Relaxed structures from a DFT study of a vacancy of O at the 180° domain wall on (110) in polar orthorhombic (Pca21) Hf0.5Zr0.5O2

They can include metastable forms and reference structures, such as a clean host or a free molecule. Learned potentials proposed many of the starting structures, and made any amorphous part.

The defect with the wall at one place (Hf36O143Zr36, charge +2), relaxed in r2SCAN+rVV10:
215
Lattice="10.1258 0 0 5.0629 7.2776 0 0.0004 -2.2373 32.5797" pbc="T T T"
O 2.262 2.012 0.035
O 7.325 2.012 0.035
Zr 7.713 3.94 0.71
Zr 12.775 3.939 0.711
Zr 2.462 0.151 0.824
Zr 7.524 0.151 0.823
O 4.627 2.902 1.024
O 9.69 2.903 1.023
O 6.353 5.624 1.018
O 11.415 5.624 1.018
O 8.893 5.664 1.109
O 13.956 5.663 1.109
O 3.792 0.584 2.453
O 8.856 0.584 2.451
O 7.037 3.275 2.52
O 12.102 3.274 2.521
O 1.251 0.613 2.627
O 6.314 0.614 2.626
Hf 5.078 6.1 2.729
Hf 10.141 6.1 2.732
Hf 5.106 2.321 2.889
Hf 10.17 2.321 2.887
O 4.476 4.261 3.404
O 9.538 4.261 3.403
O 6.96 5.764 3.761
O 12.024 5.763 3.758
Zr 2.563 0.469 4.306
Zr 7.624 0.47 4.303
Zr 7.641 3.983 4.426
Zr 12.706 3.983 4.428
O 3.846 2.129 4.627
O 8.908 2.13 4.622
O 6.363 2.259 4.719
O 11.428 2.257 4.718
O 9.475 6.667 4.655
O 14.536 6.662 4.652
O 1.879 -0.135 6.146
O 6.938 -0.133 6.136
O 3.835 4.316 6.13
O 8.898 4.325 6.123
O 6.35 4.438 6.233
O 11.413 4.437 6.233
Hf 10.152 2.609 6.347
Hf 5.09 2.609 6.355
Hf 5.097 6.121 6.475
Hf 10.159 6.119 6.481
O 4.425 0.789 7.013
O 9.483 0.788 6.997
O 6.92 2.298 7.439
O 11.977 2.29 7.443
Zr 7.625 4.264 7.929
Zr 12.684 4.259 7.935
Zr 7.627 0.509 8.043
Zr 2.573 0.506 8.054
O 8.912 5.935 8.228
O 13.973 5.928 8.213
O 4.389 3.155 8.314
O 9.455 3.165 8.294
O 11.426 6.067 8.343
O 6.37 6.059 8.354
O 8.879 0.823 9.739
O 3.809 0.818 9.799
O 6.921 3.704 9.784
O 11.989 3.67 9.78
O 1.286 0.924 9.882
O 6.329 0.974 9.893
Hf 5.07 6.402 9.944
Hf 10.162 6.408 9.972
Hf 10.166 2.614 10.084
Hf 5.088 2.659 10.128
O 4.396 4.598 10.627
O 9.47 4.588 10.605
O 11.979 6.096 11.054
O 6.828 6.093 11.207
Zr 2.564 0.764 11.595
Zr 7.6 0.788 11.577
Zr 7.676 4.316 11.663
Zr 12.686 4.297 11.683
O 8.923 2.435 11.808
O 9.42 -0.299 11.889
O 3.865 2.442 11.89
O 4.359 -0.361 11.962
O 11.443 2.531 11.953
O 6.394 2.642 12.005
O 6.944 0.122 13.431
O 8.927 4.564 13.366
O 13.98 4.648 13.369
O 11.418 4.753 13.447
Hf 10.139 -0.793 13.629
O 1.844 0.191 13.592
Hf 10.179 2.873 13.558
Hf 5.139 2.972 13.633
Hf 5.084 -0.891 13.752
O 6.352 4.812 13.765
O 9.432 1.102 14.224
O 4.553 1.099 14.26
O 12.041 2.671 14.571
O 6.99 2.547 14.678
Zr 7.798 4.388 15.232
Zr 12.711 4.569 15.184
Zr 7.594 0.746 15.342
Zr 2.752 1.047 15.319
O 9.085 -1.054 15.477
O 3.653 -0.992 15.459
O 9.603 3.443 15.543
O 4.367 3.379 15.564
O 6.318 -1.035 15.659
O 11.353 0.91 16.793
O 6.311 1.185 16.974
O 12.192 3.813 17.021
O 6.985 4.081 17.027
O 3.815 1.207 17.147
O 8.837 1.232 17.131
Hf 4.954 -0.603 17.281
Hf 9.871 -0.584 17.418
Hf 10.259 2.829 17.398
Hf 5.13 2.887 17.408
O 9.845 4.757 17.915
O 4.67 4.787 17.996
O 2.963 -0.887 18.195
O 7.926 -0.858 18.165
Zr 2.522 0.991 18.89
Zr 7.514 1.075 18.897
Zr 7.775 4.538 18.979
Zr 12.796 4.493 18.955
O 5.589 -0.014 19.127
O 3.854 2.721 19.144
O 8.921 2.751 19.113
O 10.687 0.005 19.16
O 11.439 2.727 19.172
O 6.376 2.818 19.178
O 11.474 4.934 20.539
O 3.215 0.382 20.643
O 8.284 0.39 20.623
O 6.421 4.972 20.555
O 8.968 4.993 20.735
O 14.016 4.993 20.729
Hf 5.138 3.204 20.882
Hf 10.2 3.176 20.88
Hf 5.129 -0.593 21.036
Hf 10.185 -0.595 21.063
O 5.797 1.359 21.448
O 10.839 1.352 21.495
O 8.327 2.855 21.848
O 3.27 2.849 21.863
Zr 7.668 4.836 22.461
Zr 12.723 4.827 22.457
Zr 2.596 1.076 22.605
Zr 7.66 1.073 22.588
O 1.336 -0.768 22.745
O 6.399 -0.765 22.72
O 3.884 -0.641 22.819
O 8.941 -0.646 22.823
O 5.816 3.76 22.759
O 10.873 3.757 22.757
O 6.384 1.419 24.226
O 11.448 1.423 24.239
O 8.364 4.241 24.243
O 13.427 4.24 24.242
O 3.871 1.537 24.342
O 8.933 1.538 24.335
Hf 5.135 -0.303 24.514
Hf 10.197 -0.302 24.52
Hf 5.141 3.208 24.635
Hf 10.204 3.207 24.637
O 5.812 5.157 25.099
O 10.882 5.157 25.09
O 3.285 -0.611 25.516
O 8.347 -0.61 25.518
Zr 7.672 1.349 26.089
Zr 2.61 1.35 26.093
Zr 7.674 4.867 26.207
Zr 12.738 4.867 26.206
O 6.402 3.031 26.337
O 11.465 3.033 26.34
O 5.817 0.278 26.417
O 10.881 0.276 26.421
O 3.887 3.146 26.438
O 8.95 3.146 26.437
O 3.309 0.753 27.906
O 8.371 0.755 27.903
O 6.399 5.21 27.855
O 11.462 5.211 27.853
O 8.947 5.341 27.936
O 14.01 5.341 27.936
Hf 5.132 3.495 28.13
Hf 10.195 3.496 28.13
Hf 5.151 -0.276 28.265
Hf 10.213 -0.277 28.267
O 5.799 1.694 28.762
O 10.862 1.694 28.763
O 8.308 3.196 29.112
O 13.371 3.195 29.112
Zr 7.677 5.147 29.677
Zr 12.739 5.147 29.676
Zr 2.642 1.376 29.831
Zr 7.704 1.377 29.829
O 1.388 -0.421 29.937
O 6.451 -0.42 29.936
O 5.719 4.153 30.036
O 10.782 4.153 30.036
O 3.938 -0.397 30.125
O 9.001 -0.397 30.125
O 3.905 1.807 31.456
O 8.967 1.807 31.456
O 8.155 4.509 31.53
O 13.218 4.509 31.529
O 6.415 1.856 31.552
O 11.478 1.856 31.552
Hf 5.268 0.05 31.731
Hf 10.33 0.05 31.731
Hf 5.066 3.53 31.858
Hf 10.129 3.53 31.858
O 0.371 -1.823 32.484
O 5.434 -1.823 32.484

The defect with the wall at one place (Hf36O143Zr36, charge +2), relaxed in r2SCAN+rVV10:
215
Lattice="10.1258 0 0 5.0629 7.2776 0 0.0004 -2.2373 32.5797" pbc="T T T"
O 2.261 2.009 0.035
O 7.324 2.01 0.035
Zr 7.711 3.937 0.71
Zr 12.774 3.937 0.71
Zr 2.462 0.149 0.824
Zr 7.525 0.149 0.823
O 4.627 2.9 1.024
O 9.691 2.901 1.024
O 6.352 5.623 1.018
O 11.415 5.623 1.018
O 8.892 5.662 1.11
O 13.955 5.661 1.109
O 3.795 0.582 2.454
O 8.859 0.581 2.452
O 7.04 3.274 2.522
O 12.104 3.273 2.523
O 1.254 0.612 2.629
O 6.316 0.613 2.627
Hf 5.08 6.099 2.73
Hf 10.143 6.099 2.732
Hf 5.109 2.32 2.89
Hf 10.174 2.321 2.888
O 4.479 4.26 3.405
O 9.541 4.261 3.404
O 6.963 5.764 3.764
O 12.026 5.762 3.761
Zr 2.567 0.468 4.309
Zr 7.629 0.469 4.304
Zr 7.646 3.982 4.428
Zr 12.712 3.983 4.431
O 3.852 2.127 4.629
O 8.914 2.13 4.623
O 6.368 2.259 4.721
O 11.434 2.258 4.721
O 9.479 6.666 4.657
O 14.54 6.659 4.656
O 6.945 -0.131 6.138
O 3.842 4.314 6.133
O 8.906 4.325 6.125
O 1.888 -0.134 6.151
O 6.357 4.439 6.237
O 11.422 4.436 6.24
Hf 5.098 2.609 6.358
Hf 10.159 2.611 6.35
Hf 5.106 6.122 6.478
Hf 10.168 6.121 6.483
O 4.433 0.79 7.017
O 9.489 0.788 6.997
O 6.928 2.299 7.445
O 11.979 2.289 7.454
Zr 7.634 4.266 7.932
Zr 12.695 4.26 7.942
Zr 7.641 0.512 8.045
Zr 2.584 0.507 8.062
O 8.924 5.935 8.232
O 13.984 5.927 8.216
O 4.399 3.155 8.32
O 9.463 3.164 8.299
O 11.438 6.073 8.346
O 6.382 6.064 8.365
O 8.897 0.82 9.736
O 3.819 0.822 9.806
O 6.931 3.717 9.787
O 12.003 3.667 9.787
O 1.302 0.917 9.903
O 6.34 0.981 9.908
Hf 5.077 6.401 9.957
Hf 10.177 6.418 9.972
Hf 10.187 2.61 10.084
Hf 5.098 2.667 10.136
O 4.395 4.599 10.631
O 9.489 4.587 10.604
O 11.981 6.092 11.057
O 6.806 6.09 11.263
Zr 2.574 0.769 11.616
Zr 7.618 0.788 11.586
Zr 7.716 4.33 11.656
Zr 12.698 4.301 11.696
O 8.937 2.439 11.803
O 9.416 -0.312 11.896
O 3.88 2.445 11.896
O 4.346 -0.385 11.956
O 11.454 2.542 11.97
O 6.409 2.685 12.021
O 6.95 0.145 13.407
O 8.907 4.565 13.402
O 13.99 4.639 13.396
O 11.422 4.76 13.467
Hf 10.164 -0.792 13.644
O 1.864 0.217 13.626
Hf 10.165 2.882 13.567
Hf 5.175 2.994 13.646
Hf 5.091 -0.888 13.749
O 6.341 4.827 13.902
O 4.57 1.104 14.2
O 9.43 1.092 14.202
O 11.975 2.693 14.618
O 6.971 2.555 14.723
Zr 12.702 4.581 15.216
Zr 7.639 0.773 15.338
Zr 2.848 1.134 15.309
Zr 7.813 4.425 15.337
O 3.701 -0.976 15.471
O 14.216 6.194 15.508
O 6.373 -0.969 15.606
O 4.208 3.219 15.589
O 9.538 3.375 15.55
O 8.889 1.095 17.037
O 11.427 1.127 16.959
O 11.968 3.908 17.046
O 6.79 4.021 17.03
O 3.877 1.073 17.096
O 6.352 1.238 17.1
Hf 5.108 -0.643 17.306
Hf 10.11 -0.605 17.427
Hf 10.177 2.832 17.421
Hf 5.058 2.882 17.451
O 9.406 4.819 17.791
O 4.369 4.834 17.91
O 1.873 -0.943 18.222
O 6.971 -0.936 18.275
Zr 2.557 0.985 18.851
Zr 7.575 1.033 18.858
Zr 7.573 4.513 19.017
Zr 12.628 4.502 19.001
O 3.76 2.716 19.105
O 8.824 2.741 19.07
O 4.488 -0.042 19.2
O 9.53 0.014 19.22
O 11.334 2.7 19.246
O 6.276 2.764 19.273
O 6.303 4.95 20.6
O 11.358 4.924 20.593
O 2.063 0.353 20.675
O 7.106 0.381 20.69
O 8.855 4.985 20.699
O 13.914 4.995 20.719
Hf 4.934 3.188 20.923
Hf 10.005 3.177 20.911
Hf 5.148 -0.625 21.052
Hf 10.209 -0.631 21.084
O 4.767 1.306 21.62
O 9.85 1.303 21.625
O 7.963 2.903 21.762
O 13.009 2.904 21.767
Zr 7.57 4.822 22.486
Zr 12.616 4.824 22.489
Zr 2.692 1.044 22.593
Zr 7.752 1.045 22.599
O 3.857 -0.763 22.753
O 8.918 -0.758 22.767
O 1.317 -0.719 22.845
O 6.38 -0.717 22.843
O 5.596 3.793 22.759
O 10.645 3.794 22.757
O 6.422 1.477 24.19
O 11.485 1.477 24.191
O 8.253 4.165 24.255
O 13.318 4.166 24.253
O 3.9 1.504 24.356
O 8.963 1.505 24.362
Hf 5.138 -0.293 24.509
Hf 10.202 -0.291 24.518
Hf 5.123 3.205 24.658
Hf 10.185 3.203 24.658
O 5.752 5.146 25.128
O 10.818 5.146 25.124
O 3.249 -0.625 25.481
O 8.313 -0.624 25.486
Zr 2.602 1.352 26.081
Zr 7.663 1.351 26.084
Zr 7.655 4.864 26.205
Zr 12.718 4.863 26.204
O 5.805 0.284 26.397
O 10.87 0.285 26.401
O 6.389 3.023 26.366
O 11.453 3.023 26.366
O 3.873 3.137 26.442
O 8.936 3.138 26.444
O 3.294 0.744 27.895
O 8.358 0.745 27.896
O 6.388 5.217 27.857
O 11.451 5.217 27.856
O 8.937 5.338 27.931
O 14 5.337 27.932
Hf 5.124 3.494 28.13
Hf 10.187 3.494 28.13
Hf 5.142 -0.278 28.261
Hf 10.205 -0.278 28.263
O 5.783 1.686 28.765
O 10.845 1.686 28.767
O 8.297 3.192 29.111
O 13.36 3.192 29.11
Zr 7.671 5.145 29.675
Zr 12.733 5.145 29.674
Zr 2.635 1.373 29.826
Zr 7.698 1.373 29.827
O 1.382 -0.424 29.936
O 6.445 -0.423 29.936
O 5.713 4.149 30.036
O 10.776 4.149 30.036
O 3.934 -0.399 30.118
O 8.997 -0.399 30.119
O 3.901 1.803 31.454
O 8.964 1.803 31.454
O 8.153 4.507 31.529
O 13.216 4.507 31.528
O 6.412 1.853 31.551
O 11.475 1.853 31.551
Hf 5.264 0.048 31.729
Hf 10.327 0.047 31.729
Hf 5.063 3.528 31.858
Hf 10.126 3.528 31.859
O 0.368 -1.825 32.484
O 5.432 -1.825 32.483

The defect with the wall at one place (Hf36O143Zr36, charge +2), relaxed in r2SCAN+rVV10:
215
Lattice="10.1258 0 0 5.0629 7.2776 0 0.0004 -2.2373 32.5797" pbc="T T T"
O 2.265 2.016 0.031
O 7.328 2.016 0.032
Zr 7.714 3.946 0.703
Zr 12.777 3.947 0.703
Zr 2.474 0.159 0.821
Zr 7.536 0.159 0.82
O 4.635 2.915 1.024
O 9.698 2.916 1.024
O 6.361 5.632 1.012
O 11.424 5.632 1.012
O 8.899 5.667 1.113
O 13.962 5.666 1.111
O 3.818 0.592 2.444
O 8.881 0.592 2.442
O 7.064 3.281 2.518
O 12.127 3.281 2.518
O 1.275 0.62 2.617
O 6.337 0.621 2.617
Hf 5.103 6.107 2.722
Hf 10.165 6.107 2.724
Hf 5.135 2.33 2.882
Hf 10.198 2.329 2.881
O 4.511 4.269 3.402
O 9.575 4.269 3.402
O 6.996 5.772 3.75
O 12.06 5.771 3.746
Zr 2.6 0.479 4.289
Zr 7.662 0.48 4.287
Zr 7.684 3.991 4.421
Zr 12.746 3.991 4.419
O 3.887 2.136 4.622
O 8.95 2.136 4.621
O 9.514 6.674 4.648
O 14.578 6.674 4.645
O 6.405 2.262 4.707
O 11.468 2.261 4.704
O 1.942 -0.126 6.131
O 7 -0.126 6.123
O 3.894 4.327 6.122
O 8.957 4.327 6.121
O 6.412 4.443 6.212
O 11.473 4.444 6.211
Hf 5.152 2.618 6.343
Hf 10.218 2.614 6.343
Hf 5.163 6.126 6.457
Hf 10.222 6.126 6.465
O 4.51 0.799 7.006
O 9.566 0.796 6.998
O 7.009 2.314 7.41
O 12.083 2.309 7.398
Zr 7.704 4.266 7.915
Zr 12.755 4.263 7.912
Zr 2.645 0.509 8.034
Zr 7.694 0.514 8.024
O 8.995 5.937 8.218
O 14.055 5.937 8.208
O 4.482 3.189 8.315
O 9.557 3.19 8.305
O 6.459 6.035 8.312
O 11.519 6.044 8.312
O 8.952 0.858 9.719
O 3.915 0.826 9.756
O 1.366 0.952 9.783
O 6.424 0.975 9.808
O 7.031 3.672 9.796
O 12.068 3.653 9.78
Hf 5.189 6.403 9.901
Hf 10.281 6.389 9.946
Hf 10.237 2.61 10.097
Hf 5.193 2.656 10.102
O 4.554 4.624 10.693
O 9.593 4.6 10.684
O 7.11 6.122 11.036
O 12.222 6.103 10.977
Zr 2.725 0.762 11.515
Zr 7.731 0.775 11.51
Zr 7.692 4.311 11.676
Zr 12.709 4.268 11.658
O 9.764 -0.137 11.781
O 3.931 2.487 11.821
O 8.985 2.469 11.838
O 4.825 -0.211 11.863
O 11.525 2.444 12.01
O 6.467 2.565 12.053
O 11.333 4.68 13.315
O 7.899 0.043 13.446
O 2.944 0.093 13.454
O 8.863 4.629 13.503
O 13.882 4.683 13.453
O 6.286 4.875 13.47
Hf 9.906 -0.821 13.58
Hf 10.187 2.885 13.568
Hf 5.087 2.956 13.578
Hf 4.896 -0.828 13.751
O 10.712 0.938 14.259
O 5.541 1.079 14.281
O 3.218 2.624 14.605
O 8.303 2.509 14.652
Zr 7.62 4.374 15.196
Zr 12.607 4.585 15.173
Zr 2.484 0.936 15.287
Zr 7.481 0.762 15.358
O 8.98 -0.935 15.536
O 10.881 3.323 15.518
O 5.791 3.424 15.497
O 11.295 6.204 15.512
O 3.554 -0.964 15.586
O 11.283 0.892 16.923
O 6.209 1.11 16.988
O 8.313 3.929 17.009
O 13.36 4.02 16.973
O 3.71 1.26 17.082
O 8.743 1.229 17.152
Hf 4.969 -0.626 17.256
Hf 9.919 -0.621 17.423
Hf 5 2.915 17.354
Hf 10.068 2.861 17.366
O 5.827 4.916 17.635
O 10.746 4.826 17.824
O 3.188 -0.931 18.304
O 8.141 -0.918 18.332
Zr 2.479 0.999 18.841
Zr 7.469 1.071 18.903
O 11.333 2.679 19.022
O 6.248 2.789 19.035
Zr 12.564 4.516 18.975
Zr 7.572 4.563 18.976
O 5.651 -0.042 19.146
O 10.748 -0.058 19.209
O 8.814 2.848 19.213
O 3.754 2.854 19.171
O 3.198 0.468 20.632
O 8.266 0.463 20.641
O 6.26 4.899 20.584
O 11.313 4.871 20.595
O 8.81 5.024 20.736
O 13.866 5.024 20.72
Hf 5.008 3.187 20.887
Hf 10.066 3.159 20.903
Hf 5.017 -0.588 21.021
Hf 10.083 -0.598 21.064
O 5.752 1.377 21.415
O 10.783 1.366 21.48
O 3.187 2.868 21.896
O 8.25 2.869 21.912
Zr 7.561 4.83 22.483
Zr 12.616 4.826 22.481
Zr 2.509 1.08 22.606
Zr 7.575 1.073 22.604
O 1.241 -0.759 22.726
O 6.298 -0.752 22.696
O 3.787 -0.628 22.825
O 8.844 -0.642 22.842
O 5.715 3.753 22.777
O 10.779 3.751 22.789
O 6.304 1.416 24.234
O 11.371 1.418 24.246
O 3.792 1.544 24.349
O 13.353 4.246 24.256
O 8.294 4.254 24.259
O 8.855 1.542 24.353
Hf 5.053 -0.303 24.516
Hf 10.119 -0.301 24.528
Hf 5.066 3.209 24.647
Hf 10.13 3.207 24.653
O 5.75 5.163 25.101
O 10.82 5.166 25.095
O 3.219 -0.606 25.527
O 8.282 -0.606 25.533
Zr 2.544 1.352 26.102
Zr 7.603 1.35 26.103
Zr 7.615 4.871 26.215
Zr 12.679 4.87 26.214
O 6.339 3.037 26.341
O 11.402 3.038 26.347
O 5.752 0.281 26.419
O 10.82 0.278 26.425
O 3.824 3.148 26.451
O 8.885 3.149 26.453
O 3.265 0.755 27.909
O 8.327 0.756 27.908
O 6.352 5.215 27.862
O 11.415 5.217 27.861
O 8.902 5.345 27.941
O 13.965 5.344 27.942
Hf 5.087 3.497 28.133
Hf 10.15 3.497 28.134
Hf 5.11 -0.274 28.271
Hf 10.172 -0.275 28.274
O 5.763 1.696 28.765
O 10.823 1.696 28.768
O 8.271 3.199 29.118
O 13.334 3.198 29.116
Zr 7.644 5.149 29.681
Zr 12.706 5.149 29.68
Zr 2.615 1.379 29.833
Zr 7.678 1.379 29.833
O 1.36 -0.417 29.94
O 6.423 -0.416 29.939
O 5.691 4.154 30.036
O 10.754 4.155 30.037
O 3.91 -0.394 30.13
O 8.972 -0.394 30.131
O 3.894 1.812 31.451
O 8.957 1.812 31.452
O 8.143 4.506 31.529
O 13.206 4.506 31.528
O 6.402 1.858 31.552
O 11.465 1.858 31.552
Hf 5.252 0.052 31.729
Hf 10.315 0.052 31.73
Hf 5.06 3.534 31.861
Hf 10.122 3.534 31.861
O 0.361 -1.817 32.484
O 5.424 -1.817 32.484
